Relaxed structures: Pnma CoB(110) on Pnma SrZrO3(010)

3 cells of CoB(110) on 2 of SrZrO3(010), with [1-10] along [100]; the film is strained by −0.7% and −2.0% in the plane and +1.1% along its normal. The learned potential PET-MAD placed the film on the substrate, for up to three pairs of terminations. DFT then relaxed up to 6 Å on each side of the interface, with the rest of the substrate held and the rest of the film rigid, and the same atoms of each slab alone.

The interface (48 B, 48 Co, 60 O, 20 Sr and 20 Zr atoms), relaxed in r2SCAN+rVV10:
196
Lattice="0 5.8258 0 -11.5639 0 0 0 0 43.2" pbc="T T F"
O -8.291 2.736 6.622
O -2.51 2.736 6.622
O -6.162 5.648 6.62
O -0.38 5.648 6.62
Sr -8.557 0.238 6.765
Sr -2.775 0.238 6.765
Sr -5.893 3.154 6.77
Sr -0.111 3.154 6.77
O -10.401 1.737 8.368
O -4.619 1.737 8.368
O -9.834 4.651 8.367
O -4.052 4.651 8.367
Zr -11.55 0.02 8.621
Zr -5.768 0.02 8.621
Zr -8.685 2.931 8.622
Zr -2.903 2.931 8.622
O -7.506 1.171 8.922
O -1.724 1.171 8.922
O -6.948 4.085 8.923
O -1.166 4.085 8.923
O -11.15 0.118 10.718
O -5.368 0.118 10.718
Sr -5.803 2.729 10.732
Sr -0.021 2.729 10.732
O -9.085 3.032 10.718
O -3.304 3.032 10.718
Sr -8.65 5.641 10.731
Sr -2.868 5.641 10.731
O -7.446 1.238 12.443
O -1.664 1.238 12.443
O -7.009 4.151 12.443
O -1.227 4.151 12.443
Zr -5.782 0 12.756
Zr 0 0 12.756
Zr -8.673 2.913 12.756
Zr -2.891 2.913 12.756
O -10.336 1.675 13.069
O -4.555 1.675 13.069
O -9.9 4.588 13.069
O -4.118 4.588 13.069
Sr -8.709 0.178 14.807
Sr -2.927 0.178 14.807
O -8.252 2.806 14.807
O -2.47 2.806 14.807
Sr -11.528 3.091 14.807
Sr -5.746 3.091 14.807
O -6.202 5.718 14.807
O -0.42 5.718 14.807
O -10.336 1.675 16.545
O -4.555 1.675 16.545
O -9.9 4.588 16.545
O -4.118 4.588 16.545
Zr -5.782 0 16.858
Zr 0 0 16.858
Zr -8.673 2.913 16.858
Zr -2.891 2.913 16.858
O -7.446 1.238 17.171
O -1.664 1.238 17.171
O -7.009 4.151 17.171
O -1.227 4.151 17.171
O -11.143 0.107 18.908
O -5.361 0.107 18.908
Sr -5.818 2.735 18.908
Sr -0.036 2.735 18.908
O -9.093 3.02 18.908
O -3.312 3.02 18.908
Sr -8.637 5.648 18.908
Sr -2.855 5.648 18.908
O -7.446 1.243 20.592
O -1.664 1.233 20.635
O -1.21 4.14 20.732
O -7.024 4.16 20.809
Zr -8.704 2.883 20.938
Zr -5.748 0.001 20.964
Zr -2.904 2.902 20.952
Zr 0.001 5.813 20.977
O -4.564 1.726 21.11
O -10.376 1.681 21.171
O -9.902 4.589 21.236
O -4.086 4.614 21.233
Sr -8.584 0.12 22.878
Sr -2.934 0.171 22.984
O -6.022 0.326 22.966
O -8.39 2.558 22.976
O -2.536 2.681 23.023
Sr -5.829 2.864 22.953
Sr -0.043 2.883 22.981
O -0.428 0.158 23.095
O -10.077 4.496 24.27
O -4.306 4.403 24.374
O -7.268 4.522 24.482
O -4.41 1.443 24.825
O -10.3 1.669 24.941
Zr -8.666 3.219 24.911
Zr -3.054 2.995 25.042
Zr -11.544 5.578 25.1
Zr -5.725 5.671 25.055
O -1.262 4.013 25.161
O -1.858 0.997 25.441
O -7.087 1.642 25.362
B -10.309 1.944 26.367
B -6.365 2.136 26.487
B -2.554 0.706 26.638
Co -4.463 1.46 26.849
Co -8.327 1.444 27
Co -0.596 1.438 27.039
Co -1.562 3.7 27.19
Co -5.454 3.713 27.315
Co -9.322 3.677 27.359
B -11.198 3.135 27.489
B -3.515 3.173 27.545
B -7.37 3.147 27.592
B -9.289 5.625 27.735
B -5.47 5.698 27.675
B -1.498 5.623 27.814
Co -3.493 5.179 27.934
Co -7.369 5.087 28.125
Co -11.191 5.068 28.169
Co -10.217 1.528 28.507
Co -6.354 1.538 28.541
Co -2.556 1.618 28.492
B -8.31 0.883 28.919
B -4.455 0.926 28.871
B -0.592 0.912 28.942
B -2.542 3.611 29.023
B -10.265 3.511 29.12
B -6.385 3.542 29.095
Co -0.598 2.924 29.434
Co -8.292 2.897 29.489
Co -4.439 2.932 29.483
Co -9.291 5.186 29.849
Co -5.421 5.208 29.787
Co -1.595 5.215 29.842
B -11.223 4.59 30.231
B -7.357 4.599 30.217
B -3.503 4.609 30.206
B -9.288 1.38 30.398
B -5.419 1.386 30.398
B -1.581 1.41 30.392
Co -11.216 0.779 30.771
Co -7.354 0.775 30.771
Co -3.507 0.777 30.763
Co -10.238 3.064 31.169
Co -6.374 3.072 31.163
Co -2.524 3.079 31.154
B -8.32 2.457 31.548
B -4.466 2.457 31.548
B -0.611 2.457 31.548
B -10.244 5.081 31.721
B -6.389 5.081 31.721
B -2.534 5.081 31.721
Co -8.312 4.444 32.103
Co -4.458 4.444 32.103
Co -0.603 4.444 32.103
Co -9.273 0.929 32.458
Co -5.419 0.929 32.458
Co -1.564 0.929 32.458
B -11.192 0.314 32.852
B -7.338 0.314 32.852
B -3.483 0.314 32.852
B -9.28 2.901 33.056
B -5.426 2.901 33.056
B -1.571 2.901 33.056
Co -11.206 2.284 33.42
Co -7.351 2.284 33.42
Co -3.496 2.284 33.42
Co -10.226 4.607 33.749
Co -6.371 4.607 33.749
Co -2.516 4.607 33.749
B -8.332 3.969 34.156
B -4.477 3.969 34.156
B -0.623 3.969 34.156
B -10.232 0.765 34.39
B -6.378 0.765 34.39
B -2.523 0.765 34.39
Co -8.297 0.149 34.687
Co -4.442 0.149 34.687
Co -0.588 0.149 34.687
Co -9.289 2.418 35.099
Co -5.434 2.418 35.099
Co -1.58 2.418 35.099
B -11.22 1.822 35.556
B -7.366 1.822 35.556
B -3.511 1.822 35.556
B -9.309 4.317 35.772
B -5.455 4.317 35.772
B -1.6 4.317 35.772
Co -11.245 3.795 35.873
Co -7.39 3.795 35.873
Co -3.536 3.795 35.873
Co -10.232 0.165 36.299
Co -6.377 0.165 36.299
Co -2.522 0.165 36.299
B -8.259 5.442 36.634
B -4.405 5.442 36.634
B -0.55 5.442 36.634

The strained slab of Pnma CoB(110) alone (48 B and 48 Co atoms), relaxed in r2SCAN+rVV10:
96
Lattice="0 5.8258 0 -11.5639 0 0 0 0 23.04" pbc="T T F"
B -10.237 2.034 6.476
B -6.382 2.034 6.476
B -2.528 2.034 6.476
Co -8.344 1.455 6.781
Co -4.489 1.455 6.781
Co -0.634 1.455 6.781
Co -9.348 3.652 7.232
Co -5.493 3.652 7.232
Co -1.638 3.652 7.232
B -11.274 3.14 7.358
B -7.419 3.14 7.358
B -3.564 3.14 7.358
B -9.299 5.631 7.632
B -5.445 5.631 7.632
B -1.59 5.631 7.632
Co -11.225 5.053 8.042
Co -7.37 5.053 8.042
Co -3.516 5.053 8.042
Co -10.234 1.517 8.397
Co -6.379 1.517 8.397
Co -2.525 1.517 8.397
B -8.319 0.896 8.742
B -4.464 0.896 8.742
B -0.609 0.896 8.742
B -10.27 3.512 8.984
B -6.415 3.512 8.984
B -2.561 3.512 8.984
Co -8.307 2.876 9.37
Co -4.452 2.876 9.37
Co -0.598 2.876 9.37
Co -9.304 5.197 9.716
Co -5.449 5.197 9.716
Co -1.595 5.197 9.716
B -11.229 4.578 10.105
B -7.375 4.578 10.105
B -3.52 4.578 10.105
B -9.295 1.36 10.289
B -5.441 1.36 10.289
B -1.586 1.36 10.289
Co -11.235 0.744 10.656
Co -7.38 0.744 10.656
Co -3.526 0.744 10.656
Co -10.254 3.044 11.049
Co -6.399 3.044 11.049
Co -2.545 3.044 11.049
B -8.338 2.426 11.436
B -4.484 2.426 11.436
B -0.629 2.426 11.436
B -10.262 5.05 11.609
B -6.407 5.05 11.609
B -2.552 5.05 11.609
Co -8.33 4.413 11.992
Co -4.476 4.413 11.992
Co -0.621 4.413 11.992
Co -9.291 0.898 12.346
Co -5.437 0.898 12.346
Co -1.582 0.898 12.346
B -11.21 0.283 12.74
B -7.356 0.283 12.74
B -3.501 0.283 12.74
B -9.298 2.87 12.944
B -5.444 2.87 12.944
B -1.589 2.87 12.944
Co -11.223 2.252 13.309
Co -7.369 2.252 13.309
Co -3.514 2.252 13.309
Co -10.244 4.576 13.637
Co -6.389 4.576 13.637
Co -2.534 4.576 13.637
B -8.35 3.938 14.044
B -4.495 3.938 14.044
B -0.64 3.938 14.044
B -10.25 0.734 14.278
B -6.395 0.734 14.278
B -2.541 0.734 14.278
Co -8.315 0.118 14.576
Co -4.46 0.118 14.576
Co -0.606 0.118 14.576
Co -9.307 2.387 14.987
Co -5.452 2.387 14.987
Co -1.598 2.387 14.987
B -11.238 1.791 15.445
B -7.384 1.791 15.445
B -3.529 1.791 15.445
B -9.327 4.286 15.66
B -5.473 4.286 15.66
B -1.618 4.286 15.66
Co -11.263 3.764 15.762
Co -7.408 3.764 15.762
Co -3.554 3.764 15.762
Co -10.25 0.134 16.187
Co -6.395 0.134 16.187
Co -2.541 0.134 16.187
B -8.277 5.411 16.523
B -4.423 5.411 16.523
B -0.568 5.411 16.523

The interface (48 B, 48 Co, 60 O, 20 Sr and 20 Zr atoms), relaxed in r2SCAN+rVV10:
196
Lattice="0 5.8258 0 -11.5639 0 0 0 0 43.2" pbc="T T F"
O -8.291 2.736 6.537
O -2.51 2.736 6.537
O -6.162 5.648 6.536
O -0.38 5.648 6.536
Sr -8.557 0.238 6.681
Sr -2.775 0.238 6.681
Sr -5.893 3.154 6.685
Sr -0.111 3.154 6.685
O -10.401 1.737 8.283
O -4.619 1.737 8.283
O -9.834 4.651 8.282
O -4.052 4.651 8.282
Zr -11.55 0.02 8.537
Zr -5.768 0.02 8.537
Zr -8.685 2.931 8.537
Zr -2.903 2.931 8.537
O -7.506 1.171 8.838
O -1.724 1.171 8.838
O -6.948 4.085 8.839
O -1.166 4.085 8.839
O -11.15 0.118 10.633
O -5.368 0.118 10.633
Sr -5.803 2.729 10.648
Sr -0.021 2.729 10.648
O -9.085 3.032 10.634
O -3.304 3.032 10.634
Sr -8.65 5.641 10.647
Sr -2.868 5.641 10.647
O -7.446 1.238 12.359
O -1.664 1.238 12.359
O -7.009 4.151 12.359
O -1.227 4.151 12.359
Zr -5.782 0 12.672
Zr 0 0 12.672
Zr -8.673 2.913 12.672
Zr -2.891 2.913 12.672
O -10.336 1.675 12.985
O -4.555 1.675 12.985
O -9.9 4.588 12.985
O -4.118 4.588 12.985
Sr -8.709 0.178 14.723
Sr -2.927 0.178 14.723
O -8.252 2.806 14.723
O -2.47 2.806 14.723
Sr -11.528 3.091 14.723
Sr -5.746 3.091 14.723
O -6.202 5.718 14.723
O -0.42 5.718 14.723
O -10.336 1.675 16.46
O -4.555 1.675 16.46
O -9.9 4.588 16.46
O -4.118 4.588 16.46
Zr -5.782 0 16.773
Zr 0 0 16.773
Zr -8.673 2.913 16.773
Zr -2.891 2.913 16.773
O -7.446 1.238 17.086
O -1.664 1.238 17.086
O -7.009 4.151 17.086
O -1.227 4.151 17.086
O -11.143 0.107 18.824
O -5.361 0.107 18.824
Sr -5.818 2.735 18.824
Sr -0.036 2.735 18.824
O -9.093 3.02 18.824
O -3.312 3.02 18.824
Sr -8.637 5.648 18.824
Sr -2.855 5.648 18.824
O -1.665 1.225 20.487
O -7.447 1.258 20.549
O -7.026 4.145 20.66
O -1.235 4.186 20.674
Zr -11.536 0.013 20.865
Zr -8.706 2.887 20.865
Zr -2.897 2.871 20.856
Zr -5.765 5.811 20.873
O -10.403 1.745 21.003
O -4.558 1.684 21.099
O -9.888 4.627 21.21
O -4.12 4.567 21.174
Sr -2.849 0.084 22.836
O -6.175 0.174 22.882
O -2.372 2.58 22.865
Sr -11.458 2.933 22.934
Sr -5.911 2.896 22.921
Sr -8.636 0.098 23.006
O -0.287 0.31 22.977
O -8.528 2.658 22.967
O -4.307 1.454 24.349
O -4.333 4.385 24.335
O -10.052 4.497 24.532
Zr -2.994 3.012 24.739
O -1.406 4.284 24.68
O -7.222 4.437 24.749
Zr -5.713 0.033 24.882
Zr -11.555 5.692 24.948
O -10.398 1.671 24.976
Zr -8.641 3.033 25.03
O -7.156 1.558 25.065
O -1.725 1.153 25.782
Co -10.584 1.793 26.929
B -1.011 1.264 26.995
Co -6.862 1.718 26.958
Co -3.093 1.787 27.047
B -4.997 1.13 27.307
B -8.785 1.151 27.338
B -10.744 3.728 27.406
B -6.925 3.687 27.446
B -3.094 3.711 27.46
Co -1.098 3.148 27.847
Co -8.793 3.149 27.881
Co -4.986 3.111 27.859
Co -3.997 5.38 28.148
Co -0.107 5.428 28.053
Co -7.822 5.397 28.158
B -9.779 4.837 28.384
B -5.932 4.812 28.389
B -2.065 4.842 28.361
B -0.123 1.558 28.663
B -3.991 1.525 28.778
B -7.818 1.564 28.772
Co -5.918 0.944 29.118
Co -2.018 0.918 29.075
Co -9.769 0.953 29.098
Co -10.754 3.272 29.472
Co -6.902 3.273 29.514
Co -3.05 3.266 29.493
B -1.111 2.635 29.836
B -8.826 2.635 29.893
B -4.969 2.64 29.879
B -10.747 5.255 30
B -6.897 5.252 30.026
B -3.03 5.256 30.004
Co -8.836 4.631 30.405
Co -4.975 4.633 30.408
Co -1.111 4.636 30.38
Co -7.85 1.094 30.808
Co -3.987 1.093 30.802
Co -0.135 1.107 30.779
B -9.785 0.479 31.177
B -5.92 0.476 31.187
B -2.058 0.48 31.162
B -0.148 3.11 31.345
B -7.855 3.109 31.369
B -3.998 3.109 31.361
Co -9.79 2.496 31.735
Co -5.935 2.496 31.735
Co -2.081 2.496 31.735
Co -10.738 4.785 32.118
Co -6.884 4.785 32.118
Co -3.029 4.785 32.118
B -8.814 4.16 32.485
B -4.959 4.16 32.485
B -1.105 4.16 32.485
B -10.744 0.964 32.669
B -6.889 0.964 32.669
B -3.034 0.964 32.669
Co -8.82 0.33 33.048
Co -4.965 0.33 33.048
Co -1.111 0.33 33.048
Co -7.85 2.628 33.422
Co -3.996 2.628 33.422
Co -0.141 2.628 33.422
B -9.783 2.013 33.829
B -5.928 2.013 33.829
B -2.074 2.013 33.829
B -7.863 4.606 33.98
B -4.009 4.606 33.98
B -0.154 4.606 33.98
Co -9.782 3.979 34.323
Co -5.928 3.979 34.323
Co -2.073 3.979 34.323
Co -10.777 0.505 34.725
Co -6.923 0.505 34.725
Co -3.068 0.505 34.725
B -8.842 5.699 35.085
B -4.987 5.699 35.085
B -1.133 5.699 35.085
B -10.746 2.418 35.461
B -6.891 2.418 35.461
B -3.036 2.418 35.461
Co -8.832 1.854 35.687
Co -4.977 1.854 35.687
Co -1.122 1.854 35.687
Co -7.846 4.102 35.972
Co -3.992 4.102 35.972
Co -0.137 4.102 35.972
B -9.752 3.54 36.395
B -5.897 3.54 36.395
B -2.042 3.54 36.395
B -7.884 0.215 36.568
B -4.03 0.215 36.568
B -0.175 0.215 36.568
Co -9.805 5.454 36.756
Co -5.95 5.454 36.756
Co -2.096 5.454 36.756

The strained slab of Pnma CoB(110) alone (48 B and 48 Co atoms), relaxed in r2SCAN+rVV10:
96
Lattice="0 5.8258 0 -11.5639 0 0 0 0 23.04" pbc="T T F"
Co -10.693 1.721 6.638
Co -6.838 1.721 6.638
Co -2.984 1.721 6.638
B -8.769 1.143 6.866
B -4.915 1.143 6.866
B -1.06 1.143 6.866
B -10.748 3.636 7.036
B -6.894 3.636 7.036
B -3.039 3.636 7.036
Co -8.796 3.086 7.454
Co -4.941 3.086 7.454
Co -1.086 3.086 7.454
Co -7.816 5.33 7.735
Co -3.962 5.33 7.735
Co -0.107 5.33 7.735
B -9.769 4.777 7.963
B -5.914 4.777 7.963
B -2.06 4.777 7.963
B -7.796 1.501 8.34
B -3.942 1.501 8.34
B -0.087 1.501 8.34
Co -9.733 0.885 8.696
Co -5.878 0.885 8.696
Co -2.024 0.885 8.696
Co -10.74 3.225 9.106
Co -6.886 3.225 9.106
Co -3.031 3.225 9.106
B -8.804 2.596 9.461
B -4.95 2.596 9.461
B -1.095 2.596 9.461
B -10.738 5.206 9.601
B -6.884 5.206 9.601
B -3.029 5.206 9.601
Co -8.817 4.584 9.996
Co -4.963 4.584 9.996
Co -1.108 4.584 9.996
Co -7.834 1.051 10.391
Co -3.98 1.051 10.391
Co -0.125 1.051 10.391
B -9.765 0.427 10.771
B -5.91 0.427 10.771
B -2.056 0.427 10.771
B -7.843 3.057 10.958
B -3.988 3.057 10.958
B -0.134 3.057 10.958
Co -9.777 2.443 11.331
Co -5.922 2.443 11.331
Co -2.067 2.443 11.331
Co -10.725 4.733 11.714
Co -6.87 4.733 11.714
Co -3.015 4.733 11.714
B -8.8 4.108 12.081
B -4.946 4.108 12.081
B -1.091 4.108 12.081
B -10.73 0.911 12.265
B -6.876 0.911 12.265
B -3.021 0.911 12.265
Co -8.806 0.278 12.645
Co -4.952 0.278 12.645
Co -1.097 0.278 12.645
Co -7.837 2.575 13.018
Co -3.982 2.575 13.018
Co -0.128 2.575 13.018
B -9.769 1.96 13.425
B -5.915 1.96 13.425
B -2.06 1.96 13.425
B -7.85 4.553 13.577
B -3.995 4.553 13.577
B -0.141 4.553 13.577
Co -9.769 3.926 13.919
Co -5.914 3.926 13.919
Co -2.06 3.926 13.919
Co -10.764 0.452 14.322
Co -6.909 0.452 14.322
Co -3.054 0.452 14.322
B -8.829 5.647 14.682
B -4.974 5.647 14.682
B -1.119 5.647 14.682
B -10.732 2.365 15.058
B -6.877 2.365 15.058
B -3.023 2.365 15.058
Co -8.818 1.801 15.284
Co -4.963 1.801 15.284
Co -1.109 1.801 15.284
Co -7.833 4.049 15.568
Co -3.978 4.049 15.568
Co -0.123 4.049 15.568
B -9.738 3.487 15.992
B -5.884 3.487 15.992
B -2.029 3.487 15.992
B -7.871 0.162 16.165
B -4.016 0.162 16.165
B -0.162 0.162 16.165
Co -9.791 5.401 16.352
Co -5.937 5.401 16.352
Co -2.082 5.401 16.352

The interface (48 B, 48 Co, 60 O, 20 Sr and 20 Zr atoms), relaxed in r2SCAN+rVV10:
196
Lattice="0 5.8258 0 -11.5639 0 0 0 0 44.8" pbc="T T F"
O -7.375 1.306 7.175
O -1.593 1.306 7.175
O -7.079 4.22 7.17
O -1.298 4.22 7.17
Zr -5.85 0.023 7.448
Zr -0.068 0.023 7.448
Zr -8.607 2.938 7.448
Zr -2.825 2.938 7.448
O -10.214 1.535 7.671
O -4.432 1.535 7.671
O -10.022 4.449 7.672
O -4.24 4.449 7.672
Sr -8.735 0.134 9.291
Sr -2.953 0.134 9.291
Sr -11.502 3.045 9.29
Sr -5.721 3.045 9.29
O -8.262 2.832 9.401
O -2.48 2.832 9.401
O -6.191 5.742 9.401
O -0.409 5.742 9.401
O -10.339 1.672 11.128
O -4.557 1.672 11.128
O -9.898 4.585 11.129
O -4.116 4.585 11.129
Zr -8.68 2.901 11.459
Zr -2.898 2.901 11.459
Zr -11.559 5.813 11.46
Zr -5.777 5.813 11.46
O -7.446 1.238 11.758
O -1.664 1.238 11.758
O -7.009 4.151 11.758
O -1.227 4.151 11.758
O -11.143 0.107 13.496
O -5.361 0.107 13.496
Sr -5.818 2.735 13.496
Sr -0.036 2.735 13.496
O -9.093 3.02 13.496
O -3.312 3.02 13.496
Sr -8.637 5.648 13.496
Sr -2.855 5.648 13.496
O -7.446 1.238 15.234
O -1.664 1.238 15.234
O -7.009 4.151 15.234
O -1.227 4.151 15.234
Zr -5.782 0 15.547
Zr 0 0 15.547
Zr -8.673 2.913 15.547
Zr -2.891 2.913 15.547
O -10.336 1.675 15.86
O -4.555 1.675 15.86
O -9.9 4.588 15.86
O -4.118 4.588 15.86
Sr -8.709 0.178 17.598
Sr -2.927 0.178 17.598
O -8.252 2.806 17.598
O -2.47 2.806 17.598
Sr -11.528 3.091 17.598
Sr -5.746 3.091 17.598
O -6.202 5.718 17.598
O -0.42 5.718 17.598
O -10.336 1.675 19.336
O -4.555 1.675 19.336
O -9.9 4.588 19.336
O -4.118 4.588 19.336
Zr -5.782 0 19.649
Zr 0 0 19.649
Zr -8.673 2.913 19.649
Zr -2.891 2.913 19.649
O -7.446 1.238 19.962
O -1.664 1.238 19.962
O -7.009 4.151 19.962
O -1.227 4.151 19.962
O -9.113 3 21.642
Sr -8.642 5.641 21.643
O -11.171 0.101 21.686
Sr -5.805 2.716 21.689
Sr -0.051 2.756 21.718
O -3.296 3.027 21.721
Sr -2.873 5.644 21.673
O -5.368 0.097 21.751
O -7.479 1.197 23.414
O -1.694 1.193 23.431
O -6.963 4.103 23.425
O -1.264 4.209 23.593
Zr -11.526 0.02 23.689
Zr -8.669 2.95 23.716
O -9.857 4.655 23.826
Zr -5.827 5.814 23.816
O -10.432 1.761 23.925
Zr -2.94 2.913 23.859
O -4.614 1.647 24.177
O -4.179 4.57 24.21
Sr -2.652 0.176 25.546
Sr -8.851 0.317 25.514
O -2.352 2.635 25.727
O -8.407 2.767 25.671
Sr -11.54 3.077 25.742
Sr -5.964 3.07 25.824
O -6.519 5.611 25.892
O -11.48 5.71 25.9
Co -10.966 5.639 27.765
Co -6.929 5.601 27.764
Co -3.209 5.628 28.138
B -9.019 5.014 28.179
B -5.092 5.023 28.238
B -1.327 5 28.257
B -10.976 1.695 28.406
B -7.118 1.663 28.403
B -3.268 1.744 28.358
Co -9.015 1.125 28.771
Co -5.17 1.144 28.818
Co -1.314 1.173 28.824
Co -8.048 3.409 29.038
Co -4.195 3.399 29.099
Co -0.325 3.414 29.072
B -9.982 2.834 29.323
B -6.15 2.827 29.324
B -2.279 2.872 29.287
B -8.015 5.399 29.629
B -0.303 5.413 29.659
B -4.195 5.374 29.758
Co -9.968 4.801 29.978
Co -6.134 4.787 30.021
Co -2.229 4.759 30.102
Co -10.953 1.289 30.437
Co -7.12 1.284 30.436
Co -3.263 1.287 30.458
B -9.03 0.653 30.793
B -5.188 0.654 30.829
B -1.312 0.662 30.811
B -10.947 3.284 30.941
B -7.114 3.276 30.937
B -3.253 3.26 30.961
Co -5.198 2.645 31.349
Co -1.326 2.649 31.343
Co -9.034 2.657 31.337
Co -8.063 4.947 31.72
Co -0.331 4.946 31.738
Co -4.211 4.929 31.754
B -9.984 4.323 32.111
B -6.144 4.32 32.113
B -2.271 4.312 32.132
B -8.072 1.124 32.299
B -4.211 1.122 32.309
B -0.353 1.128 32.303
Co -10 0.511 32.678
Co -6.146 0.511 32.678
Co -2.291 0.511 32.678
Co -10.948 2.8 33.061
Co -7.094 2.8 33.061
Co -3.239 2.8 33.061
B -9.024 2.175 33.428
B -5.169 2.175 33.428
B -1.315 2.175 33.428
B -10.954 4.804 33.612
B -7.099 4.804 33.612
B -3.245 4.804 33.612
Co -9.03 4.171 33.992
Co -5.176 4.171 33.992
Co -1.321 4.171 33.992
Co -8.06 0.642 34.365
Co -4.206 0.642 34.365
Co -0.351 0.642 34.365
B -9.993 0.028 34.772
B -6.138 0.028 34.772
B -2.284 0.028 34.772
B -8.073 2.621 34.924
B -4.219 2.621 34.924
B -0.364 2.621 34.924
Co -9.992 1.994 35.266
Co -6.138 1.994 35.266
Co -2.283 1.994 35.266
Co -10.987 4.345 35.669
Co -7.133 4.345 35.669
Co -3.278 4.345 35.669
B -9.052 3.714 36.029
B -5.198 3.714 36.029
B -1.343 3.714 36.029
B -10.956 0.432 36.404
B -7.101 0.432 36.404
B -3.247 0.432 36.404
Co -9.042 5.694 36.631
Co -5.187 5.694 36.631
Co -1.332 5.694 36.631
Co -8.056 2.117 36.915
Co -4.202 2.117 36.915
Co -0.347 2.117 36.915
B -9.962 1.555 37.339
B -6.107 1.555 37.339
B -2.253 1.555 37.339
B -8.095 4.055 37.511
B -4.24 4.055 37.511
B -0.385 4.055 37.511
Co -10.015 3.469 37.699
Co -6.16 3.469 37.699
Co -2.306 3.469 37.699
